Relaxed structures from a DFT study of these cases:
- an In vacancy with added 2 H near the interface of amorphous Al2O3 on amorphous In3GaZn2O8
- an In vacancy near the interface of amorphous Al2O3 on amorphous In3GaZn2O8

They can include metastable forms and reference structures, such as a clean host or a free molecule. Learned potentials proposed many of the starting structures, and made any amorphous part.

A periodic cell (Al52Ga10H2In29O158Zn20, charge +1, net moment 2 μB), relaxed in r2SCAN:
271
Lattice="11 0 0 0 11 0 0 0 26.1985" pbc="T T T"
O 0.328 10.066 0.218
O 7.532 9.475 0.256
In 8.249 3.519 0.398
In 2.557 3.762 0.645
O 5.553 7.162 0.638
Zn 6.912 0.231 0.823
Zn 3.584 0.349 0.775
O 9.209 5.193 1.036
Ga 5.735 5.274 1.057
In 3.474 7.467 1.109
In 9.385 9.108 1.093
O 5.974 3.199 1.164
O 1.317 7.731 1.169
O 3.856 5.229 1.425
In 0.079 6.036 1.426
Zn 0.051 2.45 1.622
O 9.185 2.253 1.732
O 3.266 9.688 1.752
O 3.294 2.049 1.923
Zn 1.329 9.706 1.967
O 1.032 4.008 2.284
O 9.424 7.51 2.447
O 5.846 0.125 2.459
O 0.86 0.812 2.558
O 8.844 10.523 2.592
Zn 8.441 5.746 2.732
In 5.334 2.14 2.813
O 6.505 5.638 2.793
O 3.926 7.284 3.179
Zn 4.131 5.212 3.419
Ga 10.329 0.12 3.487
Ga 2.335 1.55 3.472
Zn 8.867 2.748 3.549
O 0.551 6.539 3.645
In 4.272 9.472 3.588
O 0.24 9.463 3.656
O 7.16 1.988 3.971
O 9.425 4.525 4.044
O 4.705 3.546 4.232
Ga 10.175 7.761 4.158
O 6.136 8.935 4.247
In 7.257 10.707 4.165
O 3.527 0.382 4.302
In 0.635 4.466 4.333
Zn 2.297 7.15 4.295
O 10.037 1.501 4.622
In 6.404 6.901 4.609
O 2.652 5.317 4.821
O 1.766 2.592 4.888
O 8.524 7.148 5.066
O 2.941 8.726 5.258
Zn 1.174 9.509 5.397
O 8.795 10.161 5.631
In 6.321 2.898 5.659
O 6.827 5.019 5.76
O 10.833 8.133 5.943
O 6.325 0.507 6.004
Zn 4.299 0.514 6.07
In 8.953 5.04 6.083
In 3.166 3.903 6.151
O 0.102 4.876 6.338
O 5.178 6.975 6.341
In 9.143 1.059 6.475
Zn 1.199 1.601 6.515
O 4.511 2.396 6.632
O 8.155 2.986 6.777
In 8.843 8.434 6.917
O 1.214 10.68 6.889
Zn 0.396 6.604 7.097
In 3.867 8.275 7.171
Zn 5.846 5.523 7.4
O 10.645 1.955 7.522
O 4.285 10.315 7.647
O 2.104 2.895 7.704
O 9.363 6.466 7.692
O 1.798 7.786 7.936
In 6.42 10.776 8.019
O 4.153 4.762 8.127
O 7.184 8.774 8.182
Ga 0.953 9.488 8.246
O 8.346 0.594 8.373
In 3.994 2.62 8.707
O 10.183 9.208 8.806
O 5.937 1.768 8.896
In 7.761 2.816 8.879
O 6.78 4.886 9.01
In 0.37 3.087 9.072
Zn 8.601 5.645 9.26
O 4.336 8.057 9.325
O 9.443 3.895 9.679
Zn 2.388 7.537 9.925
O 1.799 9.699 9.893
In 3.918 10.183 9.902
O 3.186 1.164 9.974
In 9.277 0.079 10.131
In 4.743 5.258 10.163
In 6.537 8.305 10.168
O 6.019 10.369 10.205
Ga 10.175 8.08 10.336
O 10.805 1.427 10.394
O 1.842 3.755 10.365
O 8.521 7.223 10.455
O 0.57 6.955 10.601
Zn 1.434 0.486 10.664
O 4.645 3.26 10.75
Zn 5.967 1.589 10.902
O 7.961 1.668 10.859
O 3.196 6.294 11.163
O 6.071 6.472 11.301
Ga 2.993 2.722 11.514
O 9.881 9.553 11.506
In 9.308 2.884 11.826
In 1.418 5.317 11.809
H 5.534 6.922 11.975
O 3.809 9.81 12.027
Zn 8.07 6.28 12.137
O 2.076 1.313 12.308
O 10.858 4.025 12.414
O 6.434 8.728 12.473
O 8.003 4.46 12.575
O 5.348 1.227 12.694
O 2.893 4.048 12.845
Zn 5.492 10.335 12.791
H 3.557 6.945 13.215
O 10.035 1.383 13.303
Ga 9.95 9.016 13.282
O 8.685 7.615 13.434
Ga 0.851 1.413 13.626
In 2.511 9.448 13.557
O 0.645 8.37 13.681
O 3.498 7.58 13.94
O 0.945 5.664 13.999
Al 10.987 4.22 14.146
Ga 5.907 2.065 14.197
O 5.702 3.902 14.217
Al 7.562 4.195 14.264
Zn 3.85 4.398 14.386
O 7.713 2.4 14.48
In 7.093 8.448 14.534
O 1.339 10.905 14.54
O 6.289 10.377 14.629
O 0.955 2.874 14.734
O 9.415 9.925 14.807
Al 0.749 7.096 14.921
O 9.458 4.494 14.999
In 9.154 1.068 15.213
O 7.296 5.707 15.31
O 3.076 9.337 15.647
O 10.196 7.247 15.807
Al 3.65 7.61 15.842
O 5.241 1.548 15.897
O 4.048 5.755 15.859
Al 8.977 5.952 15.945
O 5.619 7.661 15.904
O 1.928 6.881 16.182
Al 1.845 10.485 16.232
Al 6.123 0.03 16.253
O 3.023 3.516 16.258
Al 9.757 8.951 16.288
Al 5.775 5.829 16.353
Al 1.234 2.624 16.51
O 8.068 8.448 16.578
O 10.396 2.048 16.68
Al 2.363 5.185 16.671
O 7.804 0.372 16.755
O 2.07 1.113 16.842
Al 4.545 2.844 16.943
O 0.291 9.695 16.905
O 0.645 4.314 17.004
O 5.743 4.161 17.183
Al 9.777 3.565 17.388
O 5.488 9.822 17.366
O 8.883 5.143 17.512
Al 6.537 8.259 17.468
O 8.039 2.863 17.812
O 3.856 7.733 17.841
O 6.612 6.398 17.934
Al 7.259 4.436 18.102
O 2.595 10.231 18.174
Al 7.9 1.202 18.321
Al 4.092 9.385 18.342
O 4.204 2.018 18.437
O 2.542 5.298 18.424
Al 0.829 9.61 18.646
Al 2.536 1.111 18.688
O 1.424 2.57 18.749
Al 2.705 6.955 18.938
Al 1.104 4.37 19.077
O 1.321 7.994 19.143
O 6.456 0.597 19.154
O 10.196 3.489 19.174
O 6.813 8.547 19.225
O 9.323 0.867 19.334
O 10.144 9.094 19.253
O 0.029 5.752 19.438
O 0.799 0.207 19.526
Al 10.88 1.842 19.509
Al 7.195 6.812 19.674
O 7.484 4.747 19.853
Al 10.652 7.441 19.897
Al 5.063 1.552 19.959
Al 9.421 5.041 19.952
O 8.909 6.814 20.014
O 4.516 9.366 20.131
Al 6.363 9.999 20.284
Al 9.457 10.346 20.252
O 3.336 0.884 20.382
O 3.412 6.787 20.541
O 1.827 4.307 20.883
O 5.912 6.405 20.856
O 5.89 2.85 20.959
O 7.952 10.22 21.067
O 0.434 1.904 21.246
Al 6.108 4.653 21.316
Al 4.804 7.776 21.297
Al 0.942 0.191 21.442
O 5.548 0.38 21.381
O 2.064 9.827 21.541
Al 3.778 10.496 21.478
O 9.809 4.644 21.634
Al 2.918 5.503 21.636
O 0.128 7.44 21.614
O 10.398 10.407 21.721
O 6.145 8.8 21.963
Al 1.349 3.098 22.08
O 4.339 4.587 22.207
Al 6.476 1.696 22.3
Al 1.675 8.159 22.389
Al 0.081 5.767 22.526
O 3.599 8.268 22.585
O 8.14 2.287 22.691
Al 7.531 9.582 22.659
O 7.154 4.858 22.826
O 1.859 6.304 22.798
O 2.739 2.413 23
Al 8.784 4.08 22.97
O 0.614 4.046 23.326
O 3.956 10.916 23.295
O 0.984 0.417 23.425
Al 10.431 10.011 23.425
Al 4.112 3.407 23.516
O 8.954 8.909 23.476
O 7.003 0.087 23.576
O 5.558 2.392 23.69
O 9.804 5.899 23.781
Al 2.618 0.857 23.876
O 0.713 8.804 23.864
O 4.967 6.427 24.101
Al 6.519 5.758 24.239
Al 4.103 7.897 24.217
Al 8.495 1.482 24.263
Al 9.215 7.387 24.427
Al 5.38 10.797 24.358
O 9.804 0.321 24.571
O 9.31 3.363 24.602
O 7.517 7.115 24.846
O 5.345 9.091 24.823
Al 0.042 3.852 24.959
O 3.98 3.392 25.302
Al 0.498 0.607 25.371
O 2.778 8.042 25.357
O 2.318 0.617 25.556
Al 5.659 2.589 25.6
O 6.566 4.601 25.582
Al 0.982 8.406 25.631
O 7.431 1.783 25.667
O 5.159 0.761 25.841
O 10.225 7.766 25.821
Al 6.512 8.209 25.832
O 0.427 2.334 25.864
O 0.985 4.954 25.973

A periodic cell (Al52Ga10H2In29O158Zn20, charge +1, net moment 2 μB), relaxed in r2SCAN:
271
Lattice="11 0 0 0 11 0 0 0 26.1985" pbc="T T T"
O 0.357 10.126 0.204
In 8.304 3.494 0.317
O 7.531 9.451 0.259
In 2.538 3.763 0.612
O 5.582 7.112 0.625
Zn 6.888 0.197 0.84
Zn 3.559 0.378 0.77
O 9.244 5.178 1.003
Ga 5.74 5.224 1.059
In 3.502 7.459 1.104
In 9.4 9.16 1.103
O 5.963 3.174 1.168
O 1.354 7.778 1.185
O 3.858 5.214 1.427
In 0.09 6.086 1.403
Zn 0.044 2.48 1.575
O 9.18 2.25 1.711
O 3.284 9.71 1.735
O 3.303 2.065 1.923
Zn 1.345 9.751 1.951
O 1.049 3.995 2.277
O 9.415 7.514 2.416
O 5.84 0.105 2.484
O 0.861 0.839 2.552
O 8.832 10.558 2.583
Zn 8.45 5.732 2.685
In 5.324 2.134 2.822
O 6.517 5.616 2.791
O 3.965 7.297 3.17
Zn 4.126 5.204 3.41
Ga 10.326 0.149 3.477
Ga 2.335 1.571 3.462
Zn 8.866 2.76 3.518
O 0.566 6.547 3.603
O 0.226 9.483 3.614
In 4.295 9.508 3.558
O 7.164 1.992 3.953
O 9.431 4.531 4.017
Ga 10.182 7.76 4.107
In 7.263 10.713 4.169
O 3.555 0.421 4.295
O 4.712 3.55 4.253
In 0.648 4.474 4.3
Zn 2.312 7.161 4.251
O 6.127 8.948 4.3
O 10.052 1.535 4.614
In 6.402 6.898 4.579
O 2.657 5.33 4.812
O 1.793 2.612 4.889
O 8.526 7.147 5.021
O 2.923 8.763 5.202
Zn 1.157 9.538 5.356
O 8.84 10.185 5.575
In 6.341 2.892 5.651
O 6.846 5.019 5.755
O 10.845 8.132 5.878
O 6.354 0.541 6.009
Zn 4.315 0.532 6.069
In 3.201 3.909 6.134
In 8.973 5.038 6.054
O 0.12 4.886 6.294
O 5.101 6.897 6.276
In 9.167 1.054 6.463
Zn 1.195 1.654 6.497
O 4.54 2.408 6.665
O 8.175 2.978 6.769
In 8.886 8.433 6.827
O 1.126 10.735 6.835
Zn 0.41 6.612 7.048
In 3.85 8.289 7.087
Zn 5.832 5.497 7.36
O 10.638 2.098 7.46
O 9.387 6.466 7.643
O 4.295 10.309 7.624
O 2.122 2.902 7.712
O 1.772 7.823 7.861
O 7.121 8.747 7.897
In 6.426 10.789 8.014
O 4.184 4.765 8.143
Ga 0.951 9.541 8.212
O 8.375 0.583 8.364
In 4.019 2.634 8.738
O 10.184 9.234 8.764
In 7.777 2.794 8.868
O 6.834 4.875 8.927
O 5.954 1.731 8.959
In 0.393 3.063 9.126
Zn 8.679 5.623 9.229
O 4.269 7.999 9.215
O 9.454 3.872 9.688
Zn 2.386 7.519 9.812
In 6.555 8.129 9.786
O 1.824 9.713 9.828
In 3.96 10.13 9.932
O 3.288 1.146 10
In 9.308 0.091 10.145
In 4.864 5.327 10.211
O 6.084 10.146 10.164
O 10.911 1.342 10.312
O 8.597 7.242 10.345
Ga 10.214 8.125 10.303
O 1.855 3.801 10.359
O 0.612 6.992 10.555
Zn 1.563 0.473 10.732
O 4.67 3.327 10.753
O 7.981 1.67 10.855
Zn 5.969 1.643 10.957
O 3.176 6.271 11.055
O 6.141 6.66 11.16
Ga 3.017 2.845 11.543
O 9.932 9.571 11.502
In 1.362 5.382 11.79
In 9.234 2.944 11.867
Zn 7.947 6.384 12.044
O 3.598 9.882 12.03
O 2.067 1.483 12.32
H 5.773 7.718 12.261
O 10.868 4.001 12.382
O 7.971 4.548 12.527
O 5.323 1.273 12.7
O 2.954 4.277 12.784
Zn 5.273 10.342 12.943
O 5.731 8.378 13.006
O 10 1.428 13.306
Ga 9.902 9.031 13.286
O 8.592 7.708 13.353
In 2.428 9.298 13.548
Ga 0.831 1.428 13.635
H 4.386 7.671 13.565
O 0.579 8.317 13.706
Zn 4.03 5.177 14.036
O 0.888 5.67 13.972
O 3.563 7.301 13.992
O 5.662 4.079 14.141
Al 10.96 4.213 14.121
Ga 5.802 2.223 14.166
Al 7.534 4.29 14.223
O 7.636 2.49 14.445
O 1.313 10.88 14.483
In 7.081 8.431 14.614
O 6.303 10.381 14.643
O 0.927 2.889 14.747
O 9.405 9.953 14.818
O 9.419 4.535 14.926
Al 0.676 7.054 14.954
In 9.068 1.12 15.198
O 7.278 5.756 15.343
O 3.013 9.29 15.613
O 10.135 7.247 15.828
O 5.2 1.6 15.852
Al 3.626 7.593 15.932
O 4.041 5.733 15.98
Al 8.963 5.916 15.965
O 5.584 7.657 15.997
Al 6.081 0.069 16.229
O 1.899 6.837 16.17
Al 1.789 10.473 16.184
Al 9.726 8.969 16.295
O 2.924 3.476 16.401
Al 5.77 5.827 16.428
Al 1.215 2.63 16.527
O 8.043 8.503 16.629
O 10.344 2.05 16.677
Al 2.367 5.147 16.692
O 7.753 0.415 16.756
O 1.993 1.077 16.84
Al 4.491 2.862 16.936
O 0.273 9.672 16.909
O 0.572 4.302 17.072
O 5.74 4.142 17.215
O 5.453 9.861 17.377
Al 9.767 3.538 17.462
O 8.859 5.106 17.518
Al 6.513 8.288 17.501
O 8.027 2.844 17.886
O 3.808 7.759 17.872
O 6.615 6.391 17.984
Al 7.25 4.41 18.141
O 2.571 10.22 18.187
Al 7.883 1.179 18.348
O 4.195 1.961 18.412
O 2.499 5.309 18.448
Al 4.077 9.407 18.376
Al 2.512 1.089 18.674
Al 0.81 9.598 18.651
O 1.394 2.542 18.776
Al 2.677 6.955 18.962
Al 1.075 4.358 19.082
O 6.455 0.566 19.205
O 1.292 7.984 19.168
O 10.172 3.471 19.253
O 6.795 8.551 19.253
O 10.123 9.077 19.272
O 9.308 0.845 19.359
Al 10.867 1.82 19.545
O 0.001 5.732 19.502
O 0.775 0.181 19.555
Al 7.189 6.816 19.696
Al 5.035 1.519 19.941
O 7.482 4.726 19.894
Al 10.639 7.432 19.934
Al 9.403 5.033 20.035
O 8.892 6.809 20.07
O 4.511 9.36 20.159
Al 6.361 9.987 20.326
Al 9.454 10.328 20.279
O 3.329 0.856 20.383
O 3.418 6.781 20.544
O 5.86 2.836 20.93
O 1.835 4.287 20.877
O 5.907 6.395 20.871
O 7.954 10.196 21.109
O 0.423 1.887 21.279
Al 6.088 4.644 21.307
Al 4.801 7.764 21.304
O 5.529 0.36 21.422
Al 0.932 0.174 21.459
Al 3.763 10.475 21.505
Al 2.927 5.482 21.621
O 0.134 7.423 21.647
O 2.056 9.816 21.567
O 9.754 4.664 21.74
O 10.396 10.385 21.749
O 6.151 8.769 21.976
Al 1.374 3.078 22.079
O 4.343 4.565 22.199
Al 6.408 1.707 22.258
Al 1.689 8.144 22.409
Al 0.136 5.756 22.568
O 3.616 8.273 22.594
O 8.103 2.147 22.69
Al 7.555 9.497 22.679
O 7.139 4.777 22.818
O 1.913 6.307 22.793
Al 8.699 3.874 22.916
O 2.767 2.38 22.974
O 0.687 4.055 23.312
O 3.941 10.885 23.335
O 0.977 0.409 23.455
Al 4.113 3.394 23.515
O 8.991 8.855 23.494
Al 10.459 9.983 23.451
O 7.018 10.973 23.65
O 5.556 2.364 23.686
Al 2.614 0.859 23.892
O 0.743 8.793 23.886
O 10.118 5.944 23.998
O 5.008 6.4 24.079
Al 8.335 1.22 24.237
Al 6.55 5.709 24.236
Al 4.12 7.854 24.215
Al 5.364 10.738 24.387
Al 9.294 7.367 24.488
O 9.781 0.281 24.578
O 9.275 3.485 24.559
O 7.575 7.055 24.84
O 5.362 9.036 24.834
Al 10.972 4.075 24.906
O 3.988 3.387 25.295
Al 0.466 0.7 25.357
O 2.806 8.031 25.36
O 2.295 0.744 25.578
Al 5.66 2.578 25.607
O 6.566 4.55 25.576
O 7.423 1.745 25.663
Al 1.016 8.441 25.651
O 5.155 0.736 25.847
O 0.354 2.446 25.812
Al 6.549 8.155 25.824
O 10.25 7.826 25.89
O 1.033 5.028 25.983

A periodic cell (Al52Ga10H2In29O158Zn20, charge +1, net moment 2 μB), relaxed in r2SCAN:
271
Lattice="11 0 0 0 11 0 0 0 26.1985" pbc="T T T"
O 7.522 9.485 0.23
O 0.317 10.068 0.196
In 8.226 3.523 0.392
O 5.529 7.156 0.624
In 2.537 3.737 0.653
Zn 6.939 0.25 0.826
Zn 3.588 0.35 0.776
O 9.212 5.184 1.001
Ga 5.707 5.261 1.048
In 9.383 9.124 1.05
In 3.452 7.458 1.099
O 5.95 3.191 1.161
O 1.303 7.737 1.153
O 3.832 5.215 1.428
In 0.074 6.034 1.395
Zn 0.02 2.421 1.632
O 9.149 2.247 1.719
O 3.251 9.678 1.727
O 3.268 2.035 1.943
Zn 1.315 9.721 1.952
O 1.018 3.972 2.273
O 5.826 0.145 2.426
O 9.415 7.505 2.37
O 8.816 10.544 2.534
O 0.835 0.786 2.567
Zn 8.447 5.736 2.703
In 5.299 2.148 2.819
O 6.511 5.609 2.753
O 3.905 7.27 3.17
Zn 4.061 5.197 3.425
Ga 10.279 0.097 3.496
Ga 2.301 1.522 3.495
Zn 8.817 2.737 3.533
O 0.53 6.508 3.594
O 0.203 9.442 3.616
In 4.239 9.456 3.564
O 7.114 1.985 3.988
O 9.41 4.505 4.015
Ga 10.169 7.744 4.07
In 7.223 10.713 4.12
O 6.122 8.936 4.176
O 3.523 0.359 4.294
O 4.669 3.549 4.264
In 0.61 4.439 4.315
Zn 2.264 7.127 4.277
In 6.364 6.894 4.505
O 10.041 1.532 4.591
O 2.594 5.289 4.824
O 1.733 2.569 4.918
O 8.501 7.113 4.951
O 2.845 8.743 5.21
Zn 1.095 9.532 5.387
O 8.854 10.177 5.478
In 6.27 2.872 5.689
O 6.829 5.011 5.745
O 10.79 8.098 5.878
O 6.333 0.442 6.02
Zn 4.305 0.378 6.066
In 3.165 3.832 6.118
In 8.933 4.993 6.051
O 5.028 6.941 6.139
O 0.067 4.851 6.326
In 9.187 1.018 6.43
Zn 1.092 1.678 6.592
O 4.462 2.249 6.606
In 8.815 8.398 6.718
O 8.094 2.937 6.768
O 1.009 10.728 6.87
Zn 0.317 6.587 7.062
In 3.761 8.197 7.085
Zn 5.879 5.674 7.288
O 10.496 2.111 7.597
O 9.284 6.445 7.665
O 4.286 10.167 7.673
O 2.114 2.879 7.804
O 7.113 8.704 7.819
O 4.281 4.626 7.9
O 1.674 7.817 7.876
In 6.444 10.715 8.015
Ga 0.886 9.55 8.247
O 8.433 0.431 8.369
In 4.066 2.514 8.661
In 8.077 2.523 8.832
O 10.163 9.23 8.911
O 6.076 1.775 8.95
In 0.407 3.189 9.11
O 6.525 5.881 9.188
Zn 8.591 5.644 9.279
O 4.181 7.638 9.255
In 6.577 7.976 9.701
O 9.371 3.93 9.762
In 4.519 5.437 9.809
Zn 2.147 7.624 9.822
O 1.835 9.711 9.859
In 3.989 10.015 9.925
O 3.445 1.038 9.96
O 6.085 9.964 10.12
In 9.446 0.064 10.184
O 10.974 1.443 10.348
O 1.822 4.138 10.399
Ga 10.1 8.115 10.423
O 8.481 7.22 10.517
Zn 1.669 0.612 10.62
O 4.576 3.465 10.628
O 0.456 6.933 10.627
O 8.046 1.609 10.882
Zn 5.966 1.776 10.9
Ga 2.986 3.108 11.556
O 2.836 6.951 11.624
O 9.936 9.561 11.622
O 4.03 6.326 11.755
In 9.19 2.929 11.96
In 1.154 5.456 11.977
O 3.821 9.75 12.046
O 2.162 1.623 12.246
Zn 8.006 6.453 12.278
O 6.35 7.684 12.546
O 10.787 4.001 12.557
O 7.954 4.597 12.642
H 5.433 7.371 12.587
O 5.459 1.318 12.657
O 2.924 4.425 12.855
Zn 5.356 10.412 12.882
O 10.087 1.381 13.294
Ga 10.012 9.071 13.401
Ga 0.92 1.469 13.563
H 3.65 6.799 13.562
O 8.812 7.66 13.591
In 2.546 9.334 13.573
O 0.686 8.348 13.795
O 0.823 5.691 14.122
O 3.657 7.587 14.107
Ga 5.962 2.125 14.183
O 5.71 3.942 14.304
Al 10.948 4.202 14.302
Al 7.565 4.269 14.335
O 7.781 2.452 14.405
O 1.445 10.941 14.437
Zn 3.848 4.412 14.467
In 7.05 8.251 14.556
O 6.303 10.219 14.551
O 0.981 2.866 14.765
O 9.504 9.993 14.911
Al 0.719 7.117 15.072
In 9.208 1.097 15.214
O 9.419 4.492 15.156
O 7.298 5.772 15.381
O 3.085 9.356 15.69
O 5.285 1.51 15.839
O 4.049 5.754 15.96
O 10.212 7.275 15.989
Al 3.663 7.634 15.963
O 5.614 7.647 16.009
Al 8.964 6.016 16.073
Al 1.845 10.516 16.172
Al 6.147 10.962 16.172
O 3.059 3.505 16.266
O 1.951 6.886 16.26
Al 5.764 5.825 16.446
Al 9.752 8.996 16.388
Al 1.255 2.623 16.548
O 8.064 8.443 16.611
O 7.796 0.387 16.706
O 10.412 2.061 16.702
Al 2.385 5.176 16.72
O 2.092 1.109 16.831
Al 4.582 2.802 16.926
O 0.337 9.729 16.906
O 0.665 4.333 16.972
O 5.763 4.133 17.213
Al 9.774 3.586 17.379
O 5.506 9.834 17.363
Al 6.546 8.266 17.513
O 8.883 5.163 17.614
O 8.049 2.864 17.803
O 3.863 7.757 17.897
O 6.61 6.382 17.998
Al 7.259 4.42 18.161
O 2.624 10.254 18.22
Al 7.894 1.194 18.295
O 4.229 1.984 18.416
Al 4.115 9.416 18.368
O 2.549 5.294 18.468
Al 0.868 9.631 18.644
Al 2.554 1.105 18.69
O 1.439 2.578 18.715
Al 2.7 6.963 18.969
Al 1.107 4.373 19.115
O 6.472 0.596 19.16
O 10.221 3.497 19.164
O 1.323 8.01 19.154
O 10.142 9.106 19.205
O 9.325 0.864 19.301
O 6.816 8.554 19.255
O 0.037 5.767 19.433
O 0.802 0.222 19.52
Al 10.882 1.842 19.488
Al 7.198 6.819 19.718
O 7.49 4.739 19.899
Al 9.426 5.055 19.938
Al 10.656 7.456 19.891
Al 5.075 1.554 19.962
O 8.914 6.828 20.024
O 4.529 9.382 20.149
Al 9.461 10.349 20.234
Al 6.37 10.011 20.308
O 3.342 0.911 20.391
O 3.412 6.794 20.564
O 1.822 4.309 20.896
O 5.91 6.41 20.882
O 5.887 2.855 20.957
O 7.966 10.228 21.071
O 0.432 1.916 21.227
Al 6.106 4.652 21.336
Al 4.807 7.785 21.319
Al 0.945 0.204 21.44
O 5.554 0.389 21.383
O 2.068 9.84 21.526
Al 3.779 10.513 21.481
O 9.821 4.649 21.617
O 0.13 7.453 21.607
Al 2.917 5.506 21.652
O 10.408 10.403 21.701
O 6.153 8.809 21.971
Al 1.336 3.099 22.09
O 4.334 4.585 22.212
Al 6.478 1.705 22.306
Al 1.677 8.172 22.384
Al 0.076 5.775 22.52
O 3.594 8.285 22.59
O 8.142 2.302 22.683
Al 7.536 9.596 22.666
O 7.154 4.864 22.834
O 1.85 6.311 22.801
O 2.73 2.421 23.003
Al 8.795 4.107 22.968
O 0.6 4.05 23.33
O 3.956 10.927 23.292
O 0.985 0.433 23.407
Al 10.429 10.015 23.41
Al 4.104 3.41 23.522
O 8.957 8.912 23.468
O 6.998 0.097 23.571
O 5.553 2.402 23.688
O 9.772 5.896 23.752
O 0.72 8.822 23.849
Al 2.618 0.864 23.877
O 4.96 6.433 24.075
Al 6.509 5.761 24.241
Al 4.097 7.901 24.218
Al 8.505 1.508 24.258
Al 9.199 7.386 24.414
Al 5.379 10.799 24.358
O 9.803 0.331 24.551
O 9.306 3.364 24.598
O 7.505 7.119 24.845
O 5.334 9.094 24.821
Al 0.036 3.844 24.966
O 3.964 3.386 25.305
O 2.767 8.034 25.344
Al 0.494 0.609 25.362
O 2.312 0.616 25.552
Al 5.645 2.582 25.598
O 6.544 4.6 25.578
Al 0.977 8.409 25.615
O 7.424 1.788 25.655
O 5.149 0.766 25.831
O 10.228 7.764 25.787
Al 6.498 8.212 25.834
O 0.417 2.328 25.868
O 0.986 4.951 25.962
